Relaxed structures from a DFT study of interstitial B at the (211) twin boundary in C11b MoSi2

They can include metastable forms and reference structures, such as a clean host or a free molecule. Learned potentials proposed many of the starting structures, and made any amorphous part.

A periodic cell (BMo54Si108), relaxed in r2SCAN with the first 27 atoms held:
163
Lattice="9.3072 3.9741 0 -2.8638 7.9482 0 0 0 25.7905" pbc="T T T"
Si 2.416 1.408 0
Mo 4.375 2.888 0
Si -0.39 4.099 0
Si 6.769 4.099 0
Si 4.564 5.382 0
Mo -0.637 6.862 0
Mo 6.523 6.862 0
Si 1.757 8.073 0
Si 6.712 9.357 0
Si 1.405 5.664 1.226
Si 8.564 5.664 1.226
Si 3.553 9.638 1.226
Mo 1.447 3.079 1.564
Mo 3.594 7.053 1.564
Mo 5.742 11.027 1.564
Si 3.587 4.451 1.991
Si -1.425 8.425 1.991
Si 5.735 8.425 1.991
Si 3.587 4.451 23.8
Si -1.425 8.425 23.8
Si 5.735 8.425 23.8
Mo 1.447 3.079 24.226
Mo 3.594 7.053 24.226
Mo 5.742 11.027 24.226
Si 1.405 5.664 24.564
Si 8.564 5.664 24.564
Si 3.553 9.638 24.564
Si 3.611 1.919 2.44
Si -1.401 5.893 2.44
Si 5.758 5.893 2.439
Mo 5.715 3.321 2.939
Mo 0.703 7.296 2.939
Mo 7.863 7.296 2.939
Si 0.687 4.714 3.416
Si 7.847 4.714 3.416
Si 2.835 8.688 3.416
Si 0.719 2.186 3.838
Si 2.866 6.159 3.839
Si 5.014 10.133 3.838
Mo 2.858 3.581 4.324
Mo -2.153 7.555 4.324
Mo 5.006 7.555 4.324
Si 4.999 4.991 4.818
Si -0.012 8.965 4.819
Si 7.148 8.965 4.818
Si 5.012 2.453 5.242
Si 0 6.427 5.242
Si 7.16 6.426 5.241
Mo -0.007 3.847 5.74
Mo 7.153 3.847 5.739
Mo 2.141 7.821 5.741
Si -0.01 1.269 6.198
Si 2.137 5.243 6.201
Si 4.285 9.217 6.199
Si 2.139 2.709 6.667
Si 4.287 6.683 6.665
Si 6.436 10.658 6.665
Mo 4.284 4.105 7.134
Mo -0.728 8.079 7.135
Mo 6.432 8.078 7.133
Si -0.735 5.497 7.627
Si 6.426 5.496 7.625
Si 1.412 9.472 7.628
Si -0.723 2.96 8.053
Si 6.436 2.961 8.051
Si 1.423 6.935 8.053
Mo 1.417 4.371 8.544
Mo 8.579 4.37 8.541
Mo 3.566 8.345 8.543
Si 1.411 1.792 9.027
Si 3.56 5.764 9.024
Si 5.71 9.735 9.021
Si 3.586 3.237 9.456
Si -1.423 7.208 9.456
Si 5.737 7.202 9.452
Mo -1.441 4.626 9.946
Mo 5.72 4.628 9.944
Mo 0.706 8.606 9.946
Si 0.665 6.032 10.426
Si 7.825 6.032 10.433
Si 2.816 10.006 10.424
Si 7.869 3.501 10.847
Si 0.695 3.497 10.874
Si 2.853 7.467 10.86
Mo 0.676 0.894 11.301
Mo 2.823 4.878 11.299
Mo 4.984 8.837 11.294
Si 2.846 2.308 11.66
Si -2.155 6.265 11.664
Si 4.999 6.268 11.669
Si 4.7 3.862 12.792
Si 1.86 6.561 12.848
Si -0.34 7.814 12.806
Si 6.849 7.808 12.796
Si 4.071 10.514 12.82
Si -0.262 2.564 12.875
Mo 7.098 5.048 12.885
Mo -0.07 5.058 12.882
Mo 2.082 9.043 12.864
Si 2.864 2.263 14.032
Si 5.053 6.239 14.073
Si -2.104 6.255 14.08
Mo 2.832 4.896 14.431
Mo 5.029 8.835 14.441
Mo 0.715 0.889 14.456
Si 7.894 3.49 14.85
Si 2.881 7.46 14.839
Si 0.699 3.5 14.857
Si 2.903 9.989 15.038
Si 7.842 6.021 15.316
Si 0.679 6.052 15.305
Mo -1.407 4.632 15.843
Mo 5.726 4.582 15.852
Mo 0.768 8.656 15.871
Si 3.385 3.319 16.197
Si -1.381 7.213 16.291
Si 5.76 7.203 16.282
Si 1.418 1.789 16.731
Si 3.576 5.788 16.722
Si 5.762 9.727 16.709
B 5.039 2.435 16.862
Mo 1.426 4.383 17.224
Mo 8.614 4.371 17.217
Mo 3.573 8.374 17.209
Si -0.711 2.961 17.711
Si 1.433 6.922 17.72
Si 6.69 2.978 17.818
Si -0.74 5.497 18.145
Si 6.447 5.5 18.145
Si 1.32 9.384 18.361
Mo 4.306 4.068 18.611
Mo -0.731 8.074 18.645
Mo 6.433 8.065 18.633
Si 2.12 2.721 19.118
Si 4.293 6.676 19.101
Si 6.455 10.645 19.125
Si -0.001 1.271 19.585
Si 2.154 5.234 19.576
Si 4.303 9.191 19.604
Mo -0.005 3.848 20.033
Mo 2.155 7.807 20.048
Mo 7.167 3.846 20.051
Si 0.003 6.416 20.549
Si 7.166 6.426 20.545
Si 5.027 2.456 20.569
Si 5.003 4.987 20.955
Si -0.021 8.958 20.992
Si 7.15 8.957 20.971
Mo 2.863 3.579 21.451
Mo 5.006 7.546 21.455
Mo -2.153 7.553 21.455
Si 0.717 2.187 21.954
Si 2.874 6.146 21.965
Si 5.02 10.128 21.959
Si 0.688 4.709 22.374
Si 7.851 4.714 22.388
Si 2.838 8.681 22.382
Mo 5.719 3.321 22.841
Mo 0.706 7.292 22.838
Mo 7.864 7.295 22.84
Si 3.615 1.919 23.363
Si -1.398 5.892 23.358
Si 5.761 5.891 23.358

A slab (BMo54Si108), relaxed in r2SCAN with the first 27 atoms held:
163
Lattice="9.3072 3.9741 0 -2.8638 7.9482 0 0 0 37.88" pbc="T T F"
Si 3.594 4.459 16.245
Si -1.418 8.433 16.245
Si 5.742 8.433 16.245
Mo 1.453 3.088 16.674
Mo 3.601 7.062 16.674
Mo 5.749 11.036 16.674
Si 1.408 5.668 17.004
Si 8.568 5.668 17.004
Si 3.556 9.642 17.004
Si 2.414 1.414 18.241
Mo 4.373 2.893 18.238
Si -0.395 4.103 18.222
Si 6.764 4.103 18.222
Si 4.562 5.388 18.241
Mo -0.639 6.867 18.238
Mo 6.521 6.867 18.238
Si 1.752 8.077 18.222
Si 6.71 9.362 18.241
Si 1.387 5.667 19.472
Si 8.547 5.667 19.472
Si 3.535 9.641 19.472
Mo 1.431 3.083 19.799
Mo 3.579 7.056 19.799
Mo 5.727 11.031 19.799
Si 3.576 4.454 20.228
Si -1.435 8.428 20.228
Si 5.724 8.428 20.228
Si 6.811 10.288 6.192
Si 2.626 2.397 6.365
Si 4.872 6.319 6.484
Mo 4.977 8.799 6.95
Mo 0.799 0.794 7.042
Mo 2.889 4.802 6.952
B -0.814 6.899 7.184
Si 7.859 3.527 7.347
Si 0.685 3.449 7.361
Si 2.859 7.445 7.358
Si 0.858 5.934 7.737
Si 7.915 5.993 7.775
Si 2.884 9.942 7.794
Mo 0.687 8.546 8.237
Mo 5.76 4.643 8.297
Mo -1.416 4.696 8.302
Si 3.633 3.194 8.635
Si 5.792 7.208 8.647
Si -1.569 7.173 9.005
Si 1.454 1.815 9.238
Si 3.598 5.765 9.191
Si 5.677 9.721 9.191
Mo 1.444 4.365 9.694
Mo 8.587 4.383 9.717
Mo 3.568 8.341 9.705
Si -0.721 2.978 10.128
Si 6.443 2.97 10.135
Si 1.437 6.936 10.124
Si -0.684 5.48 10.615
Si 6.422 5.519 10.584
Si 1.434 9.474 10.577
Mo 4.302 4.107 11.073
Mo -0.696 8.09 11.112
Mo 6.449 8.09 11.082
Si 4.306 6.691 11.549
Si 2.167 2.718 11.566
Si 6.437 10.656 11.582
Si 0.002 1.287 12.034
Si 2.161 5.254 12.018
Si 4.292 9.227 12.021
Mo 0.01 3.851 12.497
Mo 7.164 3.857 12.492
Mo 2.151 7.827 12.492
Si 5.027 2.46 12.976
Si 0.02 6.431 12.992
Si 7.173 6.433 12.98
Si 5.01 4.998 13.395
Si 0.01 8.977 13.428
Si 7.161 8.968 13.404
Mo 2.875 3.591 13.907
Mo -2.136 7.563 13.907
Mo 5.02 7.564 13.903
Si 0.732 2.194 14.395
Si 2.881 6.168 14.39
Si 5.025 10.142 14.392
Si 0.699 4.722 14.811
Si 7.855 4.723 14.807
Si 2.846 8.697 14.806
Mo 5.725 3.331 15.295
Mo 0.715 7.304 15.3
Mo 7.872 7.304 15.296
Si 3.623 1.93 15.797
Si -1.392 5.901 15.794
Si 5.766 5.902 15.789
Si 3.601 1.923 20.687
Si -1.41 5.897 20.687
Si 5.749 5.897 20.687
Mo 5.707 3.325 21.181
Mo 0.695 7.299 21.182
Mo 7.855 7.299 21.182
Si 0.679 4.717 21.666
Si 7.839 4.717 21.666
Si 2.827 8.69 21.666
Si 0.712 2.186 22.085
Si 2.86 6.16 22.085
Si 5.008 10.134 22.085
Mo 2.852 3.582 22.562
Mo -2.159 7.556 22.562
Mo 5 7.556 22.562
Si 4.991 4.995 23.072
Si -0.02 8.969 23.072
Si 7.139 8.969 23.072
Si 5.009 2.453 23.489
Si -0.003 6.427 23.489
Si 7.157 6.427 23.489
Mo -0.01 3.848 23.986
Mo 7.15 3.848 23.986
Mo 2.138 7.822 23.986
Si -0.013 1.27 24.459
Si 2.135 5.244 24.459
Si 4.283 9.218 24.459
Si 2.134 2.707 24.927
Si 4.282 6.681 24.927
Si 6.43 10.655 24.927
Mo 4.28 4.104 25.375
Mo -0.732 8.078 25.375
Mo 6.427 8.078 25.375
Si -0.727 5.504 25.856
Si 6.433 5.504 25.856
Si 1.421 9.478 25.856
Si -0.726 2.96 26.327
Si 6.433 2.959 26.327
Si 1.422 6.934 26.327
Mo 1.422 4.36 26.794
Mo 8.582 4.36 26.794
Mo 3.57 8.334 26.794
Si 1.409 1.784 27.301
Si 3.557 5.758 27.301
Si 5.705 9.732 27.301
Si 3.562 3.217 27.734
Si -1.45 7.191 27.734
Si 5.71 7.191 27.734
Mo -1.455 4.617 28.161
Mo 5.705 4.617 28.161
Mo 0.693 8.591 28.161
Si 0.686 6.024 28.678
Si 7.845 6.024 28.678
Si 2.834 9.998 28.678
Si 0.719 3.472 29.203
Si 7.879 3.472 29.203
Si 2.867 7.446 29.203
Mo 0.696 0.913 29.584
Mo 2.844 4.887 29.584
Mo 4.991 8.861 29.584
Si 2.867 2.254 30.056
Si -2.145 6.228 30.056
Si 5.015 6.228 30.056
Si 4.95 3.744 30.501
Si -0.062 7.718 30.501
Si 7.098 7.718 30.501
Mo -0.05 5.077 30.896
Mo 7.109 5.077 30.896
Mo 2.098 9.051 30.896
Si -0.204 2.609 31.382
Si 1.944 6.583 31.382
Si 4.092 10.557 31.382

A slab (BMo54Si108), relaxed in r2SCAN with the first 27 atoms held:
163
Lattice="9.3072 3.9741 0 -2.8638 7.9482 0 0 0 37.88" pbc="T T F"
Si 3.594 4.459 16.245
Si -1.418 8.433 16.245
Si 5.742 8.433 16.245
Mo 1.453 3.088 16.674
Mo 3.601 7.062 16.674
Mo 5.749 11.036 16.674
Si 1.408 5.668 17.004
Si 8.568 5.668 17.004
Si 3.556 9.642 17.004
Si 2.414 1.414 18.241
Mo 4.373 2.893 18.238
Si -0.395 4.103 18.222
Si 6.764 4.103 18.222
Si 4.562 5.388 18.241
Mo -0.639 6.867 18.238
Mo 6.521 6.867 18.238
Si 1.752 8.077 18.222
Si 6.71 9.362 18.241
Si 1.387 5.667 19.472
Si 8.547 5.667 19.472
Si 3.535 9.641 19.472
Mo 1.431 3.083 19.799
Mo 3.579 7.056 19.799
Mo 5.727 11.031 19.799
Si 3.576 4.454 20.228
Si -1.435 8.428 20.228
Si 5.724 8.428 20.228
Si 2.681 2.358 6.5
Si 4.829 6.332 6.5
Si 6.977 10.306 6.5
Mo 0.689 0.852 6.986
Mo 2.837 4.826 6.986
Mo 4.985 8.8 6.986
Si 0.677 3.493 7.382
Si 7.836 3.493 7.382
Si 2.825 7.467 7.382
Si 0.742 5.976 7.827
Si 7.901 5.976 7.827
Si 2.89 9.951 7.827
Mo -1.43 4.635 8.3
Mo 5.729 4.635 8.3
Mo 0.718 8.609 8.3
Si 3.605 3.22 8.678
Si -1.406 7.194 8.678
Si 5.753 7.194 8.678
Si 1.425 1.798 9.207
Si 3.573 5.772 9.207
Si 5.72 9.746 9.207
Mo 1.432 4.366 9.721
Mo 8.592 4.366 9.721
Mo 3.58 8.34 9.721
Si -0.712 2.965 10.15
Si 6.447 2.965 10.15
Si 1.436 6.939 10.15
Si -0.715 5.507 10.583
Si 6.445 5.507 10.583
Si 1.433 9.481 10.583
Mo 4.307 4.109 11.09
Mo -0.705 8.084 11.09
Mo 6.455 8.084 11.09
Si 2.161 2.71 11.556
Si 4.309 6.684 11.556
Si 6.456 10.658 11.556
Si 0.007 1.279 12.024
Si 2.155 5.253 12.024
Si 4.303 9.227 12.024
Mo 0.007 3.852 12.501
Mo 7.167 3.852 12.501
Mo 2.155 7.826 12.501
Si 5.029 2.456 12.981
Si 0.017 6.43 12.981
Si 7.177 6.43 12.981
Si 5.014 4.998 13.399
Si 0.003 8.972 13.399
Si 7.162 8.972 13.399
Mo 2.875 3.588 13.91
Mo -2.136 7.562 13.909
Mo 5.023 7.562 13.909
Si 0.733 2.192 14.389
Si 2.88 6.167 14.389
Si 5.028 10.141 14.389
Si 0.699 4.723 14.807
Si 7.859 4.723 14.807
Si 2.847 8.697 14.807
Mo 5.726 3.331 15.302
Mo 0.714 7.305 15.302
Mo 7.874 7.305 15.302
Si 3.619 1.927 15.787
Si -1.392 5.901 15.787
Si 5.767 5.901 15.787
Si 3.602 1.924 20.685
Si -1.409 5.899 20.685
Si 5.751 5.898 20.683
Mo 5.708 3.326 21.183
Mo 0.696 7.3 21.184
Mo 7.857 7.3 21.183
Si 0.68 4.717 21.667
Si 7.84 4.717 21.664
Si 2.827 8.69 21.665
Si 0.713 2.187 22.085
Si 2.86 6.161 22.085
Si 5.01 10.135 22.083
Mo 2.852 3.583 22.564
Mo -2.158 7.556 22.564
Mo 5.002 7.556 22.562
Si 4.993 4.996 23.068
Si -0.019 8.97 23.074
Si 7.141 8.969 23.07
Si 5.011 2.454 23.486
Si -0.002 6.429 23.492
Si 7.16 6.428 23.486
Mo -0.007 3.85 23.99
Mo 7.154 3.85 23.986
Mo 2.138 7.823 23.987
Si -0.009 1.271 24.458
Si 2.133 5.247 24.463
Si 4.286 9.218 24.453
Si 2.133 2.712 24.929
Si 4.283 6.682 24.921
Si 6.436 10.656 24.924
Mo 4.28 4.109 25.371
Mo -0.732 8.08 25.383
Mo 6.432 8.078 25.374
Si -0.728 5.505 25.864
Si 6.436 5.506 25.85
Si 1.421 9.483 25.851
Si -0.723 2.959 26.327
Si 6.437 2.964 26.315
Si 1.417 6.94 26.337
Mo 1.415 4.364 26.808
Mo 8.591 4.362 26.803
Mo 3.572 8.334 26.788
Si 1.415 1.78 27.3
Si 3.551 5.761 27.29
Si 5.71 9.733 27.279
Si 3.556 3.235 27.726
Si 5.712 7.184 27.73
Si -1.429 7.189 27.763
Mo 5.712 4.62 28.149
Mo -1.456 4.603 28.171
Mo 0.697 8.607 28.165
Si 2.828 10.018 28.633
Si 0.664 6.033 28.711
Si 7.873 6.007 28.693
Si 0.713 3.434 29.213
Si 7.866 3.481 29.181
Si 2.872 7.439 29.19
Mo 0.776 0.87 29.642
Mo 2.825 4.897 29.573
Mo 4.962 8.861 29.559
Si 2.899 2.388 30.021
Si 4.994 6.226 30.05
Si 7.069 10.125 30.018
B 0.099 8.349 30.407
Si 4.965 3.76 30.499
Si 7.036 7.66 30.499
Mo -0.116 5.001 30.932
Mo 7.093 5.076 30.9
Mo 2.142 9.11 30.851
Si 1.53 6.771 31.257
Si -0.264 2.587 31.436
Si 4.156 10.554 31.381
Si -1.039 7.266 31.681

A slab (BMo54Si108), relaxed in r2SCAN with the first 27 atoms held:
163
Lattice="9.3072 3.9741 0 -2.8638 7.9482 0 0 0 37.88" pbc="T T F"
Si 3.594 4.459 16.245
Si -1.418 8.433 16.245
Si 5.742 8.433 16.245
Mo 1.453 3.088 16.674
Mo 3.601 7.062 16.674
Mo 5.749 11.036 16.674
Si 1.408 5.668 17.004
Si 8.568 5.668 17.004
Si 3.556 9.642 17.004
Si 2.414 1.414 18.241
Mo 4.373 2.893 18.238
Si -0.395 4.103 18.222
Si 6.764 4.103 18.222
Si 4.562 5.388 18.241
Mo -0.639 6.867 18.238
Mo 6.521 6.867 18.238
Si 1.752 8.077 18.222
Si 6.71 9.362 18.241
Si 1.387 5.667 19.472
Si 8.547 5.667 19.472
Si 3.535 9.641 19.472
Mo 1.431 3.083 19.799
Mo 3.579 7.056 19.799
Mo 5.727 11.031 19.799
Si 3.576 4.454 20.228
Si -1.435 8.428 20.228
Si 5.724 8.428 20.228
Si 2.682 2.359 6.5
Si 4.83 6.333 6.5
Si 6.977 10.307 6.5
Mo 0.689 0.853 6.986
Mo 2.837 4.827 6.986
Mo 4.985 8.801 6.986
Si 0.677 3.493 7.382
Si 7.836 3.493 7.382
Si 2.825 7.467 7.382
Si 0.742 5.977 7.827
Si 7.901 5.977 7.827
Si 2.89 9.951 7.827
Mo -1.43 4.636 8.3
Mo 5.73 4.636 8.3
Mo 0.718 8.61 8.3
Si 3.605 3.22 8.678
Si -1.406 7.194 8.678
Si 5.753 7.194 8.678
Si 1.425 1.799 9.207
Si 3.573 5.773 9.207
Si 5.721 9.747 9.207
Mo 1.433 4.366 9.721
Mo 8.592 4.366 9.721
Mo 3.58 8.34 9.721
Si -0.712 2.966 10.15
Si 6.447 2.966 10.15
Si 1.436 6.94 10.15
Si -0.714 5.508 10.584
Si 6.445 5.508 10.584
Si 1.433 9.482 10.584
Mo 4.307 4.11 11.09
Mo -0.705 8.084 11.09
Mo 6.455 8.084 11.09
Si 2.161 2.711 11.557
Si 4.309 6.685 11.557
Si 6.457 10.659 11.557
Si 0.007 1.279 12.024
Si 2.155 5.253 12.024
Si 4.303 9.227 12.024
Mo 0.008 3.852 12.501
Mo 7.167 3.852 12.501
Mo 2.156 7.826 12.501
Si 5.029 2.457 12.981
Si 0.018 6.431 12.981
Si 7.177 6.431 12.981
Si 5.014 4.998 13.4
Si 0.003 8.972 13.4
Si 7.162 8.972 13.4
Mo 2.876 3.588 13.909
Mo -2.136 7.562 13.909
Mo 5.024 7.562 13.909
Si 0.733 2.193 14.389
Si 2.881 6.167 14.389
Si 5.029 10.141 14.389
Si 0.699 4.724 14.807
Si 7.859 4.723 14.807
Si 2.847 8.698 14.807
Mo 5.726 3.331 15.302
Mo 0.715 7.305 15.302
Mo 7.874 7.305 15.302
Si 3.62 1.927 15.788
Si -1.392 5.901 15.788
Si 5.768 5.901 15.788
Si 3.603 1.924 20.686
Si -1.409 5.898 20.686
Si 5.751 5.897 20.685
Mo 5.709 3.324 21.181
Mo 0.697 7.299 21.181
Mo 7.856 7.299 21.182
Si 0.681 4.716 21.667
Si 7.84 4.716 21.667
Si 2.829 8.689 21.666
Si 0.714 2.186 22.085
Si 2.862 6.159 22.085
Si 5.01 10.134 22.085
Mo 2.854 3.581 22.562
Mo -2.157 7.555 22.563
Mo 5.003 7.555 22.562
Si 4.995 4.993 23.069
Si -0.017 8.967 23.071
Si 7.142 8.969 23.072
Si 5.011 2.451 23.489
Si 0 6.427 23.49
Si 7.16 6.427 23.491
Mo -0.007 3.848 23.986
Mo 7.152 3.846 23.985
Mo 2.142 7.819 23.985
Si -0.011 1.27 24.461
Si 2.138 5.243 24.461
Si 4.287 9.216 24.457
Si 2.138 2.705 24.922
Si 4.287 6.68 24.926
Si 6.431 10.655 24.927
Mo 4.287 4.098 25.372
Mo -0.728 8.078 25.377
Mo 6.431 8.077 25.377
Si -0.723 5.505 25.858
Si 6.438 5.499 25.857
Si 1.427 9.466 25.862
Si -0.722 2.964 26.334
Si 6.438 2.955 26.329
Si 1.429 6.933 26.331
Mo 1.428 4.365 26.794
Mo 8.578 4.359 26.785
Mo 3.579 8.328 26.795
Si 1.409 1.788 27.289
Si 3.569 5.749 27.289
Si 5.711 9.735 27.301
Si 3.577 3.187 27.702
Si -1.449 7.197 27.73
Si 5.719 7.192 27.728
Mo -1.445 4.626 28.171
Mo 5.712 4.6 28.175
Mo 0.698 8.586 28.177
Si 0.686 6.029 28.689
Si 7.834 6.038 28.686
Si 2.845 9.977 28.709
Si 0.731 3.489 29.205
Si 7.88 3.473 29.206
Si 2.871 7.447 29.167
Mo 0.664 0.945 29.537
Mo 2.895 4.847 29.555
Mo 5.02 8.855 29.582
Si 2.86 2.259 30.05
Si -2.153 6.249 30.052
Si 5.068 6.242 30.052
Si 4.972 3.684 30.502
Si 7.134 7.758 30.541
Si -0.282 7.839 30.593
Mo 7.107 5.07 30.921
Mo 0.025 5.207 30.948
Mo 2.076 8.907 30.971
Si -0.173 2.655 31.37
Si 2.439 6.354 31.377
Si 4.075 10.502 31.377
B 0.826 7.135 31.968

A slab (BMo54Si108), relaxed in r2SCAN with the first 27 atoms held:
163
Lattice="9.3072 3.9741 0 -2.8638 7.9482 0 0 0 37.88" pbc="T T F"
Si 3.594 4.459 16.245
Si -1.418 8.433 16.245
Si 5.742 8.433 16.245
Mo 1.453 3.088 16.674
Mo 3.601 7.062 16.674
Mo 5.749 11.036 16.674
Si 1.408 5.668 17.004
Si 8.568 5.668 17.004
Si 3.556 9.642 17.004
Si 2.414 1.414 18.241
Mo 4.373 2.893 18.238
Si -0.395 4.103 18.222
Si 6.764 4.103 18.222
Si 4.562 5.388 18.241
Mo -0.639 6.867 18.238
Mo 6.521 6.867 18.238
Si 1.752 8.077 18.222
Si 6.71 9.362 18.241
Si 1.387 5.667 19.472
Si 8.547 5.667 19.472
Si 3.535 9.641 19.472
Mo 1.431 3.083 19.799
Mo 3.579 7.056 19.799
Mo 5.727 11.031 19.799
Si 3.576 4.454 20.228
Si -1.435 8.428 20.228
Si 5.724 8.428 20.228
Si 2.697 2.465 6.247
B -0.252 8.44 6.315
Si 4.852 6.331 6.482
Si 6.985 10.289 6.569
Mo 0.695 0.858 7.014
Mo 2.849 4.852 6.964
Mo 4.992 8.806 6.97
Si 0.684 3.471 7.391
Si 7.832 3.506 7.361
Si 2.86 7.455 7.391
Si 0.743 5.965 7.791
Si 7.863 6.024 7.841
Si 2.916 9.963 7.821
Mo 0.708 8.587 8.203
Mo 5.733 4.644 8.3
Mo -1.42 4.652 8.311
Si 3.6 3.215 8.639
Si -1.434 7.195 8.748
Si 5.753 7.205 8.675
Si 1.421 1.798 9.23
Si 3.574 5.774 9.202
Si 5.718 9.747 9.21
Mo 1.441 4.359 9.704
Mo 8.591 4.372 9.722
Mo 3.57 8.351 9.71
Si 6.445 2.974 10.147
Si 1.436 6.937 10.137
Si -0.713 2.97 10.162
Si -0.704 5.504 10.595
Si 6.439 5.511 10.585
Si 1.44 9.491 10.611
Mo 4.3 4.112 11.075
Mo -0.695 8.089 11.077
Mo 6.452 8.088 11.088
Si 2.163 2.718 11.556
Si 4.308 6.691 11.556
Si 6.454 10.659 11.565
Si 0.006 1.281 12.029
Si 2.157 5.254 12.026
Si 4.301 9.23 12.027
Mo 0.011 3.856 12.499
Mo 7.167 3.856 12.499
Mo 2.155 7.828 12.493
Si 5.03 2.463 12.982
Si 0.02 6.432 12.986
Si 7.175 6.434 12.983
Si 5.013 4.999 13.398
Si 0.004 8.973 13.405
Si 7.163 8.972 13.404
Mo 2.875 3.59 13.906
Mo -2.135 7.564 13.906
Mo 5.023 7.564 13.908
Si 0.733 2.194 14.392
Si 2.881 6.169 14.392
Si 5.029 10.143 14.391
Si 0.699 4.723 14.81
Si 7.858 4.723 14.809
Si 2.846 8.697 14.807
Mo 5.724 3.33 15.298
Mo 0.714 7.304 15.299
Mo 7.875 7.305 15.3
Si 3.62 1.928 15.793
Si -1.391 5.902 15.792
Si 5.767 5.902 15.79
Si 3.602 1.923 20.687
Si -1.41 5.897 20.687
Si 5.75 5.897 20.687
Mo 5.707 3.325 21.182
Mo 0.696 7.299 21.182
Mo 7.855 7.299 21.182
Si 0.68 4.717 21.666
Si 7.839 4.717 21.666
Si 2.828 8.691 21.666
Si 0.713 2.186 22.085
Si 2.861 6.16 22.085
Si 5.008 10.134 22.085
Mo 2.853 3.582 22.562
Mo -2.159 7.556 22.562
Mo 5.001 7.556 22.562
Si 4.992 4.995 23.072
Si -0.02 8.969 23.072
Si 7.14 8.969 23.072
Si 5.009 2.453 23.489
Si -0.002 6.427 23.49
Si 7.157 6.427 23.49
Mo -0.009 3.848 23.986
Mo 7.15 3.848 23.986
Mo 2.139 7.822 23.986
Si -0.012 1.27 24.46
Si 2.136 5.244 24.459
Si 4.284 9.218 24.459
Si 2.135 2.707 24.927
Si 4.283 6.681 24.927
Si 6.431 10.655 24.927
Mo 4.28 4.104 25.375
Mo -0.731 8.078 25.375
Mo 6.428 8.078 25.375
Si -0.726 5.504 25.856
Si 6.434 5.504 25.856
Si 1.422 9.478 25.856
Si -0.725 2.959 26.328
Si 6.434 2.959 26.328
Si 1.423 6.934 26.328
Mo 1.423 4.36 26.794
Mo 8.583 4.36 26.794
Mo 3.571 8.334 26.794
Si 1.411 1.784 27.302
Si 3.558 5.758 27.302
Si 5.706 9.732 27.302
Si 3.563 3.217 27.734
Si -1.449 7.191 27.734
Si 5.711 7.191 27.734
Mo -1.454 4.617 28.161
Mo 5.706 4.617 28.161
Mo 0.694 8.591 28.161
Si 0.687 6.024 28.678
Si 7.846 6.024 28.678
Si 2.835 9.998 28.678
Si 0.721 3.472 29.203
Si 7.88 3.472 29.203
Si 2.868 7.446 29.203
Mo 0.697 0.913 29.584
Mo 2.845 4.887 29.584
Mo 4.992 8.861 29.584
Si 2.868 2.254 30.057
Si -2.144 6.228 30.057
Si 5.016 6.228 30.057
Si 4.951 3.744 30.501
Si -0.06 7.718 30.501
Si 7.099 7.718 30.501
Mo -0.049 5.077 30.897
Mo 7.11 5.077 30.897
Mo 2.099 9.051 30.897
Si -0.203 2.609 31.383
Si 1.945 6.583 31.383
Si 4.093 10.557 31.383
